Relaxed structures from a DFT study of ZnEt2 adsorbed on fluorinated wurtzite ZnO(10-10), with 11.9 F per nm²

They can include metastable forms and reference structures, such as a clean host or a free molecule. Learned potentials proposed many of the starting structures, and made any amorphous part.

A slab (C4F48H10O72Zn97), relaxed in r2SCAN+rVV10 with the first 108 atoms held:
231
Lattice="13.9097 0 0 -5.8234 14.46 0 0 0 37" pbc="T T F"
F 13.657 0.016 5
F 5.731 2.426 5
F 11.716 4.836 5
F 3.79 7.246 5
F 9.775 9.656 5
F 1.849 12.066 5
F 2.727 1.533 5.566
F 8.711 3.943 5.566
F 0.785 6.353 5.566
F 6.77 8.763 5.566
F -1.156 11.173 5.566
F 4.829 13.583 5.566
Zn 1.245 0.408 6.164
Zn 7.229 2.818 6.164
Zn -0.696 5.228 6.164
Zn 5.288 7.638 6.164
Zn -2.637 10.048 6.164
Zn 3.347 12.458 6.164
Zn 4.421 1.987 6.353
Zn 10.405 4.397 6.353
Zn 2.48 6.807 6.353
Zn 8.464 9.217 6.353
Zn 0.539 11.627 6.353
Zn 6.523 14.037 6.353
O 8.132 1.248 6.753
O 0.207 3.658 6.753
O 6.191 6.068 6.753
O -1.734 8.478 6.753
O 4.25 10.888 6.753
O -3.675 13.298 6.753
F 5.126 0.111 6.923
F 11.11 2.521 6.923
F 3.185 4.931 6.923
F 9.169 7.341 6.923
F 1.244 9.751 6.923
F 7.228 12.161 6.923
Zn 7.046 0.009 7.645
O 13.606 0.582 7.563
Zn -0.88 2.418 7.645
O 5.681 2.992 7.563
Zn 5.105 4.829 7.645
O 11.665 5.402 7.563
Zn -2.821 7.239 7.645
O 3.74 7.812 7.563
Zn 3.163 9.649 7.645
O 9.724 10.222 7.563
Zn -4.762 12.059 7.645
O 1.798 12.632 7.563
Zn 9.713 1.339 7.679
Zn 1.788 3.749 7.679
Zn 7.772 6.159 7.679
Zn -0.153 8.569 7.679
Zn 5.831 10.979 7.679
Zn -2.094 13.389 7.679
F 2.922 2.118 7.988
F 8.906 4.528 7.988
F 0.981 6.938 7.988
F 6.965 9.348 7.988
F -0.961 11.758 7.988
F 5.024 14.168 7.988
Zn 13.888 0.024 9.412
Zn 5.962 2.434 9.412
Zn 11.947 4.844 9.412
Zn 4.021 7.254 9.412
Zn 10.005 9.664 9.412
Zn 2.08 12.074 9.412
O 6.696 0.603 9.505
O 12.681 3.013 9.505
O 4.755 5.423 9.505
O 10.739 7.833 9.505
O 2.814 10.243 9.505
O 8.798 12.653 9.505
O 9.691 1.833 9.573
O 1.766 4.242 9.573
O 7.75 6.652 9.573
O -0.175 9.062 9.573
O 5.809 11.473 9.573
O -2.116 13.883 9.573
Zn 3 1.22 9.766
Zn 8.985 3.63 9.766
Zn 1.059 6.04 9.766
Zn 7.043 8.45 9.766
Zn -0.882 10.86 9.766
Zn 5.102 13.27 9.766
Zn 8.406 0.615 10.447
Zn 11.454 1.827 10.44
Zn 0.481 3.025 10.447
Zn 3.529 4.237 10.44
Zn 6.465 5.435 10.447
Zn 9.513 6.647 10.44
Zn -1.46 7.845 10.447
Zn 1.588 9.057 10.44
Zn 4.524 10.255 10.447
Zn 7.572 11.467 10.44
Zn -3.401 12.665 10.447
Zn -0.353 13.877 10.44
O 12.227 0.025 10.519
O 1.209 1.193 10.48
O 4.302 2.435 10.519
O 7.193 3.603 10.48
O 10.286 4.845 10.519
O -0.732 6.013 10.48
O 2.361 7.255 10.519
O 5.252 8.423 10.48
O 8.345 9.665 10.519
O -2.673 10.833 10.48
O 0.42 12.075 10.519
O 3.311 13.243 10.48
Zn 1.45 0.576 12.344
O 8.148 1.178 12.331
O 11.223 2.435 12.29
Zn 7.413 3.011 12.343
O 0.222 3.606 12.336
O 3.319 4.845 12.299
Zn -0.503 5.439 12.341
O 6.198 5.986 12.315
O 9.25 7.235 12.285
Zn 5.499 7.825 12.344
O 1.383 9.634 12.332
O 4.289 10.82 12.346
O 7.393 12.05 12.314
O -3.625 13.217 12.345
O -0.542 14.45 12.318
Zn 4.543 1.807 12.374
Zn 10.509 4.258 12.374
Zn 2.595 6.668 12.378
O -1.71 8.415 12.367
Zn 8.59 9.086 12.387
Zn -2.463 10.261 12.358
Zn 0.653 11.468 12.375
Zn 3.542 12.649 12.352
Zn 6.64 13.855 12.375
Zn 9.947 1.195 13.036
Zn 2.038 3.584 12.996
Zn 7.976 6.042 13.099
Zn 0.068 8.468 13.135
Zn 6.088 10.834 13.06
Zn -1.848 13.259 13.103
O 2.752 1.798 13.196
O 8.727 4.234 13.205
O 6.801 9.034 13.224
O -1.126 11.444 13.236
O 4.853 13.864 13.215
O -0.233 0.58 13.315
Zn 12.906 2.377 13.34
O 5.737 3 13.335
O -2.184 5.466 13.334
O 0.793 6.648 13.251
O 3.817 7.829 13.33
O -4.129 10.274 13.35
O 1.865 12.636 13.342
Zn 6.943 0.004 13.421
Zn 4.986 4.825 13.398
Zn 10.908 7.269 13.392
Zn 3.066 9.648 13.418
Zn 9.036 12.095 13.46
F 2.041 4.33 14.828
F 6.018 11.771 14.822
F 9.7 1.943 14.851
F 7.414 6.648 14.896
F -2.003 14.216 14.853
F 0.028 9.293 14.993
Zn 2.733 1.456 15.132
O 12.49 2.874 15.149
Zn 8.739 3.692 15.067
Zn -1.859 4.758 15.097
Zn 0.967 6.024 15.057
O 10.202 7.74 15.098
Zn 6.878 8.579 15.128
Zn -1.116 10.956 15.129
Zn 4.879 13.408 15.12
Zn 0.117 0.166 15.234
Zn 6.095 2.424 15.196
O 4.775 5.376 15.246
Zn 4.28 7.226 15.164
Zn -3.78 9.604 15.233
Zn 2.2 12.026 15.203
O 6.654 0.575 15.259
O 2.778 10.186 15.273
O 8.762 12.771 15.278
F 2.341 7.194 15.823
F 10.208 4.751 15.885
F 8.159 9.867 15.875
F 0.266 12.161 15.887
F 12.102 0.085 15.973
O 1.106 1.566 16.006
F 4.201 2.499 15.957
O -2.717 10.91 16.028
O 7.224 3.62 16.096
O 5.281 8.52 16.064
O 3.3 13.286 16.053
O -0.336 5.258 16.157
Zn 11.38 1.995 16.445
Zn 0.308 3.264 16.449
Zn 1.621 9.034 16.447
Zn 9.688 6.669 16.545
Zn 7.482 11.721 16.456
Zn -0.423 14.051 16.465
Zn 8.236 0.413 16.623
Zn 3.642 4.432 16.551
Zn 6.459 5.312 16.551
Zn -3.603 12.484 16.618
Zn 4.354 10.069 16.651
F 9.78 1.454 17.312
F 8.027 6.268 17.344
F 5.781 11.257 17.257
F -2.098 13.56 17.269
F 1.97 4.091 17.367
F 0.263 7.98 17.355
F -2.621 6.623 17.653
F 6.741 0.023 17.808
F 12.632 2.935 17.776
F 5.012 4.971 17.818
Zn -0.647 6.311 17.768
F 2.867 9.592 17.822
F 8.817 12.098 17.814
H 9.555 3.868 18.476
Zn 11.874 4.555 19.034
H 0.847 5.512 19.204
C 10.058 4.024 19.437
C -0.183 5.451 19.587
H 10.438 1.912 19.855
H 9.55 4.872 19.904
H -0.157 4.407 19.952
C 9.934 2.769 20.304
H 8.885 2.487 20.44
H -0.263 7.46 20.431
C -0.4 6.426 20.751
H -1.408 6.351 21.164
H 10.361 2.919 21.298
H 0.307 6.239 21.562

A slab (C4F48H10O72Zn97), relaxed in r2SCAN+rVV10 with the first 108 atoms held:
231
Lattice="13.9097 0 0 -5.8234 14.46 0 0 0 37" pbc="T T F"
F 13.657 0.016 5
F 5.731 2.426 5
F 11.716 4.836 5
F 3.79 7.246 5
F 9.775 9.656 5
F 1.849 12.066 5
F 2.727 1.533 5.566
F 8.711 3.943 5.566
F 0.785 6.353 5.566
F 6.77 8.763 5.566
F -1.156 11.173 5.566
F 4.829 13.583 5.566
Zn 1.245 0.408 6.164
Zn 7.229 2.818 6.164
Zn -0.696 5.228 6.164
Zn 5.288 7.638 6.164
Zn -2.637 10.048 6.164
Zn 3.347 12.458 6.164
Zn 4.421 1.987 6.353
Zn 10.405 4.397 6.353
Zn 2.48 6.807 6.353
Zn 8.464 9.217 6.353
Zn 0.539 11.627 6.353
Zn 6.523 14.037 6.353
O 8.132 1.248 6.753
O 0.207 3.658 6.753
O 6.191 6.068 6.753
O -1.734 8.478 6.753
O 4.25 10.888 6.753
O -3.675 13.298 6.753
F 5.126 0.111 6.923
F 11.11 2.521 6.923
F 3.185 4.931 6.923
F 9.169 7.341 6.923
F 1.244 9.751 6.923
F 7.228 12.161 6.923
Zn 7.046 0.009 7.645
O 13.606 0.582 7.563
Zn -0.88 2.418 7.645
O 5.681 2.992 7.563
Zn 5.105 4.829 7.645
O 11.665 5.402 7.563
Zn -2.821 7.239 7.645
O 3.74 7.812 7.563
Zn 3.163 9.649 7.645
O 9.724 10.222 7.563
Zn -4.762 12.059 7.645
O 1.798 12.632 7.563
Zn 9.713 1.339 7.679
Zn 1.788 3.749 7.679
Zn 7.772 6.159 7.679
Zn -0.153 8.569 7.679
Zn 5.831 10.979 7.679
Zn -2.094 13.389 7.679
F 2.922 2.118 7.988
F 8.906 4.528 7.988
F 0.981 6.938 7.988
F 6.965 9.348 7.988
F -0.961 11.758 7.988
F 5.024 14.168 7.988
Zn 13.888 0.024 9.412
Zn 5.962 2.434 9.412
Zn 11.947 4.844 9.412
Zn 4.021 7.254 9.412
Zn 10.005 9.664 9.412
Zn 2.08 12.074 9.412
O 6.696 0.603 9.505
O 12.681 3.013 9.505
O 4.755 5.423 9.505
O 10.739 7.833 9.505
O 2.814 10.243 9.505
O 8.798 12.653 9.505
O 9.691 1.833 9.573
O 1.766 4.242 9.573
O 7.75 6.652 9.573
O -0.175 9.062 9.573
O 5.809 11.473 9.573
O -2.116 13.883 9.573
Zn 3 1.22 9.766
Zn 8.985 3.63 9.766
Zn 1.059 6.04 9.766
Zn 7.043 8.45 9.766
Zn -0.882 10.86 9.766
Zn 5.102 13.27 9.766
Zn 8.406 0.615 10.447
Zn 11.454 1.827 10.44
Zn 0.481 3.025 10.447
Zn 3.529 4.237 10.44
Zn 6.465 5.435 10.447
Zn 9.513 6.647 10.44
Zn -1.46 7.845 10.447
Zn 1.588 9.057 10.44
Zn 4.524 10.255 10.447
Zn 7.572 11.467 10.44
Zn -3.401 12.665 10.447
Zn -0.353 13.877 10.44
O 12.227 0.025 10.519
O 1.209 1.193 10.48
O 4.302 2.435 10.519
O 7.193 3.603 10.48
O 10.286 4.845 10.519
O -0.732 6.013 10.48
O 2.361 7.255 10.519
O 5.252 8.423 10.48
O 8.345 9.665 10.519
O -2.673 10.833 10.48
O 0.42 12.075 10.519
O 3.311 13.243 10.48
O 5.21 0.005 12.29
Zn 1.463 0.595 12.342
O 11.243 2.399 12.328
O 0.247 3.594 12.339
O 3.353 4.821 12.314
O 6.239 5.989 12.344
O 9.322 7.223 12.316
Zn 5.496 7.809 12.343
O -1.723 8.408 12.328
O 1.348 9.664 12.283
Zn -2.451 10.245 12.347
O 4.27 10.836 12.344
O 7.362 12.075 12.305
Zn 3.539 12.668 12.341
O -3.658 13.219 12.314
O 8.159 1.182 12.367
Zn 4.546 1.855 12.388
Zn 7.402 3.028 12.357
Zn 10.515 4.234 12.374
Zn -0.504 5.421 12.35
Zn 2.6 6.626 12.376
Zn 8.589 9.042 12.372
Zn 0.642 11.49 12.372
Zn 6.636 13.898 12.38
Zn 0.078 8.422 13.036
Zn 6.081 10.825 13.021
Zn 9.937 1.225 13.137
Zn 2.045 3.606 13.054
Zn 8.017 6.031 13.099
Zn -1.883 13.27 13.111
O 2.757 1.807 13.228
O 8.735 4.217 13.231
O 0.811 6.631 13.211
O 6.796 9.036 13.192
O -1.134 11.463 13.212
O -0.223 0.602 13.322
O 11.726 5.406 13.335
O 3.815 7.809 13.318
Zn 3.032 9.601 13.329
O 9.779 10.233 13.337
O 1.859 12.696 13.335
O 4.838 13.863 13.271
Zn 6.868 0.04 13.397
Zn 12.934 2.419 13.398
O 5.737 3.043 13.352
Zn 10.984 7.236 13.419
Zn 9.037 12.062 13.395
Zn 4.995 4.867 13.463
F 1.968 4.526 14.821
F 7.857 6.989 14.852
F -0.201 9.128 14.857
F 6.137 11.549 14.882
F -2.448 13.902 14.9
F 9.895 2.079 14.976
O 6.19 0.511 15.115
Zn 2.826 1.366 15.137
Zn 8.74 3.729 15.123
Zn 0.829 6.169 15.113
Zn 6.785 8.693 15.121
O 2.558 10.071 15.124
Zn -1.095 10.902 15.074
Zn 2.167 11.96 15.09
Zn 5.007 13.223 15.074
Zn 0.24 0.022 15.159
Zn 6.084 2.375 15.236
O 12.649 2.956 15.247
Zn -1.853 4.793 15.194
Zn 4.165 7.409 15.241
Zn -3.763 9.652 15.196
O -5.058 12.641 15.238
O 4.721 5.552 15.279
O 10.685 7.8 15.259
F 6.388 14.412 15.812
F 4.115 2.649 15.876
F 10.126 4.928 15.882
F 0.344 11.989 15.905
O 7.146 3.683 16.032
F 2.244 7.274 15.97
O 5.162 8.821 16
F 8.239 9.749 15.961
O 1.229 1.313 16.079
O -0.747 6.041 16.05
O -2.63 10.853 16.073
O 3.706 12.42 16.16
Zn 11.49 1.814 16.418
Zn 4.237 10.435 16.445
Zn 3.435 4.508 16.456
Zn 9.437 6.813 16.464
Zn 1.511 9.17 16.493
Zn 7.731 11.678 16.524
Zn -3.358 12.557 16.527
Zn 0.304 2.877 16.637
Zn 6.259 5.255 16.622
Zn -1.639 7.629 16.62
Zn -0.11 13.905 16.579
F 10.139 0.727 17.283
F 1.735 4.05 17.26
F 7.758 6.339 17.271
F -0.128 8.679 17.325
F -1.796 13.508 17.34
F 6.055 11.515 17.476
F 2.814 9.93 17.744
F 1.484 13.864 17.693
F 12.698 2.454 17.797
F 4.771 4.872 17.817
F 10.777 7.226 17.806
F -4.782 12.11 17.798
Zn 3.377 13.494 17.773
H 13.474 0.071 18.422
Zn 5.654 13.095 18.883
H 2.902 11.887 19.238
C 7.256 14.074 19.335
C 3.729 12.532 19.569
H 8.007 13.346 19.649
H 4.442 11.746 19.887
H 12.101 1.413 20.104
C 12.854 0.684 20.406
H 2.503 14.076 20.491
H -0.135 1.242 20.601
C 3.32 13.405 20.761
H 4.143 14.027 21.115
H 12.536 0.245 21.355
H 2.981 12.792 21.599

A slab (C4F48H10O72Zn97), relaxed in r2SCAN+rVV10 with the first 108 atoms held:
231
Lattice="13.9097 0 0 -5.8234 14.46 0 0 0 37" pbc="T T F"
F 13.657 0.016 5
F 5.731 2.426 5
F 11.716 4.836 5
F 3.79 7.246 5
F 9.775 9.656 5
F 1.849 12.066 5
F 2.727 1.533 5.566
F 8.711 3.943 5.566
F 0.785 6.353 5.566
F 6.77 8.763 5.566
F -1.156 11.173 5.566
F 4.829 13.583 5.566
Zn 1.245 0.408 6.164
Zn 7.229 2.818 6.164
Zn -0.696 5.228 6.164
Zn 5.288 7.638 6.164
Zn -2.637 10.048 6.164
Zn 3.347 12.458 6.164
Zn 4.421 1.987 6.353
Zn 10.405 4.397 6.353
Zn 2.48 6.807 6.353
Zn 8.464 9.217 6.353
Zn 0.539 11.627 6.353
Zn 6.523 14.037 6.353
O 8.132 1.248 6.753
O 0.207 3.658 6.753
O 6.191 6.068 6.753
O -1.734 8.478 6.753
O 4.25 10.888 6.753
O -3.675 13.298 6.753
F 5.126 0.111 6.923
F 11.11 2.521 6.923
F 3.185 4.931 6.923
F 9.169 7.341 6.923
F 1.244 9.751 6.923
F 7.228 12.161 6.923
Zn 7.046 0.009 7.645
O 13.606 0.582 7.563
Zn -0.88 2.418 7.645
O 5.681 2.992 7.563
Zn 5.105 4.829 7.645
O 11.665 5.402 7.563
Zn -2.821 7.239 7.645
O 3.74 7.812 7.563
Zn 3.163 9.649 7.645
O 9.724 10.222 7.563
Zn -4.762 12.059 7.645
O 1.798 12.632 7.563
Zn 9.713 1.339 7.679
Zn 1.788 3.749 7.679
Zn 7.772 6.159 7.679
Zn -0.153 8.569 7.679
Zn 5.831 10.979 7.679
Zn -2.094 13.389 7.679
F 2.922 2.118 7.988
F 8.906 4.528 7.988
F 0.981 6.938 7.988
F 6.965 9.348 7.988
F -0.961 11.758 7.988
F 5.024 14.168 7.988
Zn 13.888 0.024 9.412
Zn 5.962 2.434 9.412
Zn 11.947 4.844 9.412
Zn 4.021 7.254 9.412
Zn 10.005 9.664 9.412
Zn 2.08 12.074 9.412
O 6.696 0.603 9.505
O 12.681 3.013 9.505
O 4.755 5.423 9.505
O 10.739 7.833 9.505
O 2.814 10.243 9.505
O 8.798 12.653 9.505
O 9.691 1.833 9.573
O 1.766 4.242 9.573
O 7.75 6.652 9.573
O -0.175 9.062 9.573
O 5.809 11.473 9.573
O -2.116 13.883 9.573
Zn 3 1.22 9.766
Zn 8.985 3.63 9.766
Zn 1.059 6.04 9.766
Zn 7.043 8.45 9.766
Zn -0.882 10.86 9.766
Zn 5.102 13.27 9.766
Zn 8.406 0.615 10.447
Zn 11.454 1.827 10.44
Zn 0.481 3.025 10.447
Zn 3.529 4.237 10.44
Zn 6.465 5.435 10.447
Zn 9.513 6.647 10.44
Zn -1.46 7.845 10.447
Zn 1.588 9.057 10.44
Zn 4.524 10.255 10.447
Zn 7.572 11.467 10.44
Zn -3.401 12.665 10.447
Zn -0.353 13.877 10.44
O 12.227 0.025 10.519
O 1.209 1.193 10.48
O 4.302 2.435 10.519
O 7.193 3.603 10.48
O 10.286 4.845 10.519
O -0.732 6.013 10.48
O 2.361 7.255 10.519
O 5.252 8.423 10.48
O 8.345 9.665 10.519
O -2.673 10.833 10.48
O 0.42 12.075 10.519
O 3.311 13.243 10.48
O 5.21 0.005 12.29
Zn 1.463 0.595 12.342
O 11.243 2.399 12.327
O 0.248 3.594 12.339
O 3.354 4.82 12.314
O 6.239 5.989 12.344
O 9.322 7.223 12.316
Zn 5.495 7.809 12.343
O -1.723 8.408 12.329
O 1.348 9.663 12.283
Zn -2.451 10.244 12.347
O 4.27 10.836 12.344
O 7.361 12.076 12.305
Zn 3.539 12.668 12.341
O -3.658 13.219 12.314
O 8.159 1.182 12.367
Zn 4.545 1.856 12.388
Zn 7.401 3.028 12.357
Zn 10.514 4.234 12.374
Zn -0.505 5.421 12.35
Zn 2.6 6.626 12.376
Zn 8.589 9.042 12.372
Zn 0.643 11.489 12.371
Zn 6.635 13.898 12.38
Zn 0.078 8.421 13.035
Zn 6.081 10.825 13.021
Zn 9.936 1.226 13.137
Zn 2.045 3.607 13.055
Zn 8.016 6.032 13.099
Zn -1.883 13.27 13.111
O 2.755 1.807 13.229
O 8.734 4.218 13.23
O 0.812 6.63 13.211
O 6.795 9.036 13.192
O -1.134 11.462 13.21
O -0.223 0.601 13.322
O 11.726 5.405 13.336
O 3.815 7.809 13.319
Zn 3.032 9.6 13.329
O 9.779 10.234 13.337
O 1.859 12.696 13.334
O 4.837 13.864 13.272
Zn 6.868 0.04 13.397
Zn 12.933 2.419 13.397
O 5.737 3.043 13.352
Zn 10.984 7.235 13.419
Zn 9.037 12.063 13.395
Zn 4.995 4.868 13.464
F 1.971 4.528 14.821
F 7.856 6.989 14.852
F -0.199 9.125 14.856
F 6.136 11.551 14.881
F -2.447 13.903 14.9
F 9.894 2.085 14.971
O 6.194 0.51 15.116
Zn 2.822 1.367 15.138
Zn 8.739 3.731 15.123
Zn 0.829 6.169 15.113
Zn 6.784 8.693 15.121
O 2.558 10.07 15.124
Zn -1.092 10.898 15.071
Zn 2.166 11.959 15.088
Zn 5.006 13.226 15.077
Zn 0.237 0.023 15.16
Zn 6.084 2.374 15.236
O 12.65 2.954 15.247
Zn -1.852 4.792 15.195
Zn 4.164 7.409 15.242
Zn -3.763 9.651 15.195
O -5.057 12.642 15.239
O 4.721 5.553 15.28
O 10.685 7.799 15.258
F 6.387 14.414 15.817
F 4.115 2.648 15.875
F 10.126 4.928 15.882
F 0.343 11.989 15.903
O 7.145 3.683 16.032
O -0.747 6.042 16.049
F 2.244 7.275 15.972
O 5.162 8.822 16.001
F 8.239 9.748 15.96
O 1.228 1.31 16.085
O -2.627 10.85 16.069
O 3.704 12.42 16.16
Zn 11.487 1.819 16.419
Zn 4.236 10.436 16.445
Zn 3.434 4.507 16.456
Zn 9.437 6.812 16.465
Zn 1.511 9.171 16.495
Zn 7.731 11.678 16.524
Zn -3.355 12.553 16.521
Zn 0.3 2.871 16.647
Zn 6.259 5.255 16.622
Zn -1.639 7.63 16.62
Zn -0.113 13.904 16.577
F 10.13 0.728 17.268
F 1.734 4.046 17.26
F 7.758 6.339 17.271
F -0.128 8.681 17.325
F -1.799 13.507 17.339
F 6.057 11.524 17.477
F 2.813 9.934 17.745
F 1.476 13.86 17.699
F 12.682 2.478 17.8
F 4.77 4.871 17.817
F 10.777 7.228 17.806
F -4.772 12.09 17.795
Zn 3.367 13.496 17.771
H 7.889 14.212 18.385
Zn 5.659 13.144 18.844
H 2.939 11.891 19.257
C 7.262 14.132 19.279
H 12.779 0.691 19.524
C 3.759 12.553 19.57
H 4.49 11.784 19.885
H 8.395 12.495 20.18
C 8.06 13.503 20.425
H 2.512 14.076 20.5
H -4.955 14.093 20.644
C 3.352 13.43 20.759
H 4.166 14.078 21.088
H 7.476 13.451 21.347
H 3.048 12.819 21.612

A slab (C4F48H10O72Zn97), relaxed in r2SCAN+rVV10 with the first 108 atoms held:
231
Lattice="13.9097 0 0 -5.8234 14.46 0 0 0 37" pbc="T T F"
F 13.657 0.016 5
F 5.731 2.426 5
F 11.716 4.836 5
F 3.79 7.246 5
F 9.775 9.656 5
F 1.849 12.066 5
F 2.727 1.533 5.566
F 8.711 3.943 5.566
F 0.785 6.353 5.566
F 6.77 8.763 5.566
F -1.156 11.173 5.566
F 4.829 13.583 5.566
Zn 1.245 0.408 6.164
Zn 7.229 2.818 6.164
Zn -0.696 5.228 6.164
Zn 5.288 7.638 6.164
Zn -2.637 10.048 6.164
Zn 3.347 12.458 6.164
Zn 4.421 1.987 6.353
Zn 10.405 4.397 6.353
Zn 2.48 6.807 6.353
Zn 8.464 9.217 6.353
Zn 0.539 11.627 6.353
Zn 6.523 14.037 6.353
O 8.132 1.248 6.753
O 0.207 3.658 6.753
O 6.191 6.068 6.753
O -1.734 8.478 6.753
O 4.25 10.888 6.753
O -3.675 13.298 6.753
F 5.126 0.111 6.923
F 11.11 2.521 6.923
F 3.185 4.931 6.923
F 9.169 7.341 6.923
F 1.244 9.751 6.923
F 7.228 12.161 6.923
Zn 7.046 0.009 7.645
O 13.606 0.582 7.563
Zn -0.88 2.418 7.645
O 5.681 2.992 7.563
Zn 5.105 4.829 7.645
O 11.665 5.402 7.563
Zn -2.821 7.239 7.645
O 3.74 7.812 7.563
Zn 3.163 9.649 7.645
O 9.724 10.222 7.563
Zn -4.762 12.059 7.645
O 1.798 12.632 7.563
Zn 9.713 1.339 7.679
Zn 1.788 3.749 7.679
Zn 7.772 6.159 7.679
Zn -0.153 8.569 7.679
Zn 5.831 10.979 7.679
Zn -2.094 13.389 7.679
F 2.922 2.118 7.988
F 8.906 4.528 7.988
F 0.981 6.938 7.988
F 6.965 9.348 7.988
F -0.961 11.758 7.988
F 5.024 14.168 7.988
Zn 13.888 0.024 9.412
Zn 5.962 2.434 9.412
Zn 11.947 4.844 9.412
Zn 4.021 7.254 9.412
Zn 10.005 9.664 9.412
Zn 2.08 12.074 9.412
O 6.696 0.603 9.505
O 12.681 3.013 9.505
O 4.755 5.423 9.505
O 10.739 7.833 9.505
O 2.814 10.243 9.505
O 8.798 12.653 9.505
O 9.691 1.833 9.573
O 1.766 4.242 9.573
O 7.75 6.652 9.573
O -0.175 9.062 9.573
O 5.809 11.473 9.573
O -2.116 13.883 9.573
Zn 3 1.22 9.766
Zn 8.985 3.63 9.766
Zn 1.059 6.04 9.766
Zn 7.043 8.45 9.766
Zn -0.882 10.86 9.766
Zn 5.102 13.27 9.766
Zn 8.406 0.615 10.447
Zn 11.454 1.827 10.44
Zn 0.481 3.025 10.447
Zn 3.529 4.237 10.44
Zn 6.465 5.435 10.447
Zn 9.513 6.647 10.44
Zn -1.46 7.845 10.447
Zn 1.588 9.057 10.44
Zn 4.524 10.255 10.447
Zn 7.572 11.467 10.44
Zn -3.401 12.665 10.447
Zn -0.353 13.877 10.44
O 12.227 0.025 10.519
O 1.209 1.193 10.48
O 4.302 2.435 10.519
O 7.193 3.603 10.48
O 10.286 4.845 10.519
O -0.732 6.013 10.48
O 2.361 7.255 10.519
O 5.252 8.423 10.48
O 8.345 9.665 10.519
O -2.673 10.833 10.48
O 0.42 12.075 10.519
O 3.311 13.243 10.48
O 5.276 0.005 12.313
Zn 1.429 0.587 12.343
O 8.159 1.177 12.343
O 11.271 2.421 12.309
Zn 7.413 3.006 12.346
O 0.233 3.585 12.341
O 3.337 4.827 12.304
Zn -0.515 5.412 12.344
O 6.214 6.004 12.341
O 9.312 7.253 12.304
Zn 5.47 7.836 12.348
O -1.705 8.418 12.342
O 1.406 9.651 12.307
O 4.288 10.816 12.349
O 7.391 12.062 12.322
Zn 3.53 12.638 12.341
Zn 4.523 1.818 12.376
Zn 10.506 4.23 12.375
Zn 2.585 6.639 12.372
Zn 8.56 9.069 12.38
Zn -2.46 10.247 12.35
Zn 0.663 11.468 12.37
O -3.651 13.218 12.354
Zn 6.64 13.879 12.377
Zn 9.963 1.195 13.033
Zn 2.033 3.606 13.037
Zn 8.011 6.034 13.047
Zn 0.098 8.425 13.029
Zn 6.077 10.864 13.086
Zn -1.853 13.252 13.061
O 2.733 1.801 13.217
O 8.716 4.229 13.207
O 0.796 6.622 13.207
O 6.772 9.049 13.218
O -1.128 11.452 13.191
O 4.84 13.852 13.187
O -0.238 0.597 13.345
O 5.732 3.001 13.325
O 11.71 5.427 13.317
O 3.787 7.825 13.329
O 9.773 10.245 13.337
O 1.862 12.643 13.347
Zn 6.935 0.007 13.422
Zn 12.92 2.422 13.431
Zn 4.993 4.825 13.412
Zn 10.967 7.252 13.408
Zn 3.054 9.654 13.428
Zn 9.028 12.067 13.467
F 9.884 2.13 14.789
F 1.94 4.499 14.806
F 7.925 6.901 14.835
F 0.075 9.298 14.819
F -1.968 14.136 14.849
F 6.008 11.766 14.866
Zn 2.724 1.32 15.112
Zn 8.723 3.747 15.104
Zn 0.818 6.143 15.108
Zn 6.801 8.557 15.113
Zn -1.049 10.936 15.07
Zn 4.86 13.379 15.089
Zn 6.06 2.413 15.185
Zn -1.857 4.876 15.176
Zn 4.133 7.198 15.167
Zn -3.792 9.618 15.186
Zn 2.235 12.053 15.207
Zn -5.735 14.453 15.208
O 6.636 0.575 15.266
O 12.649 3.042 15.269
O 4.706 5.366 15.262
O 10.687 7.777 15.265
O 2.797 10.212 15.283
O 8.782 12.628 15.339
F 12.02 0.238 15.709
F 8.197 9.732 15.848
F 4.124 2.515 15.854
F 10.134 4.899 15.893
F 2.214 7.317 15.881
F 0.302 12.142 15.882
O -2.607 10.808 16.012
O 1.166 1.258 16.099
O 7.161 3.65 16.06
O -0.747 6.091 16.067
O 5.246 8.396 16.073
O 3.303 13.338 16.062
Zn 11.338 2.037 16.414
Zn 3.445 4.38 16.472
Zn 9.434 6.781 16.475
Zn 1.521 9.187 16.473
Zn -0.414 14.009 16.474
Zn 8.201 0.436 16.646
Zn 0.275 2.87 16.624
Zn 7.55 11.605 16.622
Zn -3.51 12.366 16.613
Zn 6.258 5.22 16.655
Zn -1.666 7.655 16.658
Zn 4.336 9.957 16.664
F 9.619 1.66 17.21
F 1.704 4.051 17.22
F 7.749 6.321 17.269
F -0.185 8.775 17.257
F 5.845 11.001 17.285
F -2.081 13.505 17.276
H 7.112 13.502 17.423
F 12.687 2.338 17.805
F 4.764 4.797 17.823
F 10.758 7.211 17.822
F 2.837 9.579 17.833
F 9.089 11.601 17.806
F 0.902 14.457 17.824
H 3.03 1.75 18.033
C 7.068 13.626 18.528
H 11.049 0.356 18.586
H 4.948 13.073 18.617
Zn 0.229 0.613 18.935
H 7.453 12.71 18.981
C 5.62 13.867 18.953
C 2.959 1.741 19.124
H 1.154 2.918 19.367
H 3.388 0.792 19.452
H 3.604 2.543 19.5
C 1.511 1.908 19.594
H 5.552 13.907 20.043
H 1.468 1.833 20.688
